Relaxed crystal structures

PtSe2 (R-3m), relaxed in HSE06+D3:
{"group": "R-3m", "cell": {"a": 3.653, "c": 16.478}, "sites": [["Pt", "3a", 0, 0, 0], ["Se", "6c", 0, 0, 0.2538]]}

HgSb2 (R-3m), relaxed in HSE06+D3:
{"group": "R-3m", "cell": {"a": 3.996, "c": 18.932}, "sites": [["Hg", "3a", 0, 0, 0], ["Sb", "6c", 0, 0, 0.2115]]}

PtP2 (R-3m), relaxed in HSE06+D3:
{"group": "R-3m", "cell": {"a": 3.725, "c": 12.398}, "sites": [["Pt", "3a", 0, 0, 0], ["P", "6c", 0, 0, 0.4146]]}

Tl2Te (R-3m), relaxed in HSE06+D3:
{"group": "R-3m", "cell": {"a": 4.465, "c": 18.163}, "sites": [["Te", "3a", 0, 0, 0], ["Tl", "6c", 0, 0, 0.233]]}

Al2C (R-3m), relaxed in r2SCAN:
{"group": "R-3m", "cell": {"a": 3.131, "c": 14.027}, "sites": [["C", "3a", 0, 0, 0], ["Al", "6c", 0, 0, 0.4063]]}

Al2C (R-3m), relaxed in r2SCAN:
{"group": "R-3m", "cell": {"a": 3.059, "c": 13.673}, "sites": [["C", "3a", 0, 0, 0], ["Al", "6c", 0, 0, 0.2565]]}

TeSe2 (R-3m), relaxed in HSE06+D3:
{"group": "R-3m", "cell": {"a": 3.849, "c": 19.956}, "sites": [["Te", "3a", 0, 0, 0], ["Se", "6c", 0, 0, 0.4168]]}

PdS2 (R-3m), relaxed in HSE06+D3:
{"group": "R-3m", "cell": {"a": 3.462, "c": 15.919}, "sites": [["Pd", "3a", 0, 0, 0], ["S", "6c", 0, 0, 0.2551]]}

PtSe2 (R-3m), relaxed in HSE06+D3:
{"group": "R-3m", "cell": {"a": 3.648, "c": 18.36}, "sites": [["Pt", "3a", 0, 0, 0], ["Se", "6c", 0, 0, 0.405]]}
